Relaxed structures: In0.8125Ga0.1875As/In0.5625Ga0.4375As on InP(001)

Each layer is strained to the substrate's lattice, and an alloy is one quasirandom cell.

A superlattice of the two layers (As48Ga16In32), relaxed in r2SCAN:
96
Lattice="8.3226 0 0 0 8.3226 0 0 0 36.1173" pbc="T T T"
Ga 4.202 4.204 0.773
In 8.288 4.199 0.77
In 4.196 8.288 0.781
In 8.274 8.276 0.772
As 2.181 4.167 2.17
As 2.081 0.001 2.288
As 6.148 4.272 2.3
As 6.224 8.201 2.42
In 2.123 2.122 3.803
In 6.207 2.11 3.811
In 2.111 6.206 3.81
Ga 6.196 6.197 3.846
As 8.228 6.221 5.243
As 0.007 2.084 5.321
As 4.162 2.175 5.438
As 4.241 6.144 5.363
Ga 4.177 4.174 6.864
In 8.312 4.174 6.863
In 4.173 8.303 6.872
In 8.305 8.296 6.863
As 2.181 4.173 8.316
As 6.145 4.161 8.337
As 2.086 8.315 8.435
As 6.232 0 8.458
In 2.121 2.122 9.97
In 6.206 2.121 9.974
In 2.12 6.204 9.966
In 6.203 6.201 9.971
As 8.316 2.088 11.507
As 0 6.229 11.485
As 4.173 2.182 11.622
As 4.161 6.143 11.602
Ga 4.174 4.177 13.078
In 8.303 4.172 13.075
In 4.175 8.311 13.072
In 8.296 8.306 13.076
As 2.178 4.16 14.506
As 2.087 0.008 14.614
As 6.141 4.239 14.582
As 6.22 8.229 14.692
In 2.128 2.119 16.14
In 6.201 2.106 16.132
In 2.115 6.211 16.126
Ga 6.195 6.2 16.093
As 8.202 6.228 17.508
As 0.001 2.077 17.642
As 4.273 6.158 17.645
As 4.168 2.173 17.779
In 8.286 4.196 19.138
Ga 4.208 4.205 19.161
In 4.201 8.287 19.199
In 8.275 8.273 19.159
As 2.172 4.269 20.554
As 6.159 4.167 20.674
As 2.067 8.212 20.709
As 6.249 0.005 20.83
In 2.092 2.132 22.094
Ga 6.227 2.14 22.119
Ga 2.095 6.184 22.084
Ga 6.228 6.193 22.106
As 0.002 6.138 23.45
As 4.159 6.153 23.471
As 4.263 2.178 23.579
As 8.219 2.187 23.557
Ga 4.194 4.202 24.974
Ga 8.289 4.2 24.969
In 4.195 8.291 24.991
In 8.282 8.289 24.99
As 2.081 4.169 26.288
As 6.243 4.268 26.403
As 2.088 0.01 26.499
As 6.227 8.22 26.613
In 6.227 2.142 27.98
In 2.104 2.155 27.975
In 2.102 6.185 27.969
Ga 6.231 6.183 27.972
As 8.221 6.221 29.399
As 0.006 2.086 29.517
As 4.272 6.126 29.474
As 4.165 2.202 29.594
Ga 4.206 4.202 31.022
In 8.293 4.193 31.03
In 4.197 8.289 30.984
In 8.281 8.278 31.028
As 2.184 4.265 32.438
As 6.151 4.164 32.549
As 2.102 8.214 32.536
As 6.212 0.004 32.647
Ga 2.124 6.205 33.94
In 2.117 2.11 33.955
Ga 6.199 2.116 33.967
Ga 6.206 6.213 33.954
As 0.004 6.227 35.244
As 8.212 2.085 35.36
As 4.165 6.155 35.368
As 4.268 2.177 35.482
